Relaxed structures: Al0.9375Ga0.0625As/AlAs on GaAs(001)

Each layer is strained to the substrate's lattice, and an alloy is one quasirandom cell.

A superlattice of the two layers (Al47As48Ga), relaxed in r2SCAN:
96
Lattice="7.9917 0 0 0 7.9917 0 0 0 34.0721" pbc="T T T"
Al 3.997 0.001 0.709
Al 7.99 0.001 0.709
Al 3.997 3.995 0.709
Al 7.99 3.995 0.709
As 5.994 0 2.13
As 1.998 3.997 2.128
As 5.994 3.996 2.13
As 1.998 7.991 2.128
Al 1.998 1.998 3.549
Al 5.994 1.998 3.549
Al 1.998 5.994 3.55
Al 5.994 5.994 3.549
As 3.997 1.998 4.971
As 7.991 1.998 4.971
As 0 5.994 4.969
As 3.996 5.994 4.969
Al 0.001 3.997 6.39
Al 3.995 3.997 6.39
Al 0.001 7.99 6.39
Al 3.995 7.99 6.39
As 1.998 0 7.809
As 5.994 0.003 7.808
As 1.998 3.995 7.809
As 5.994 3.993 7.808
Al 1.998 1.998 9.229
Al 5.994 1.998 9.232
Al 1.998 5.994 9.226
Ga 5.994 5.994 9.229
As 0 1.998 10.649
As 3.995 1.998 10.649
As 0.003 5.994 10.65
As 3.993 5.994 10.65
Al 3.997 0.001 12.068
Al 7.99 0.001 12.068
Al 3.997 3.995 12.068
Al 7.99 3.995 12.068
As 5.994 0 13.488
As 1.998 3.997 13.487
As 5.994 3.996 13.488
As 1.998 7.991 13.487
Al 1.998 1.998 14.908
Al 5.994 1.998 14.908
Al 1.998 5.994 14.908
Al 5.994 5.994 14.908
As 3.997 1.998 16.329
As 7.991 1.998 16.329
As 0 5.994 16.327
As 3.996 5.994 16.327
Al 0 0 17.747
Al 3.996 0 17.747
Al 0 3.996 17.747
Al 3.996 3.996 17.747
As 1.998 0 19.167
As 5.994 0 19.167
As 1.998 3.996 19.167
As 5.994 3.996 19.167
Al 1.998 1.998 20.586
Al 5.994 1.998 20.586
Al 1.998 5.994 20.586
Al 5.994 5.994 20.586
As 0 1.998 22.006
As 3.996 1.998 22.006
As 0 5.994 22.006
As 3.996 5.994 22.006
Al 0 0 23.426
Al 3.996 0 23.426
Al 0 3.996 23.426
Al 3.996 3.996 23.426
As 1.998 0 24.845
As 5.994 0 24.845
As 1.998 3.996 24.845
As 5.994 3.996 24.845
Al 1.998 1.998 26.265
Al 5.994 1.998 26.265
Al 1.998 5.994 26.265
Al 5.994 5.994 26.265
As 0 1.998 27.684
As 3.996 1.998 27.684
As 0 5.994 27.684
As 3.996 5.994 27.684
Al 0 0 29.104
Al 3.996 0 29.104
Al 0 3.996 29.104
Al 3.996 3.996 29.104
As 1.998 0 30.523
As 5.994 0 30.523
As 1.998 3.996 30.523
As 5.994 3.996 30.523
Al 1.998 1.998 31.943
Al 5.994 1.998 31.943
Al 1.998 5.994 31.943
Al 5.994 5.994 31.943
As 0 1.998 33.362
As 3.996 1.998 33.362
As 0 5.994 33.362
As 3.996 5.994 33.362
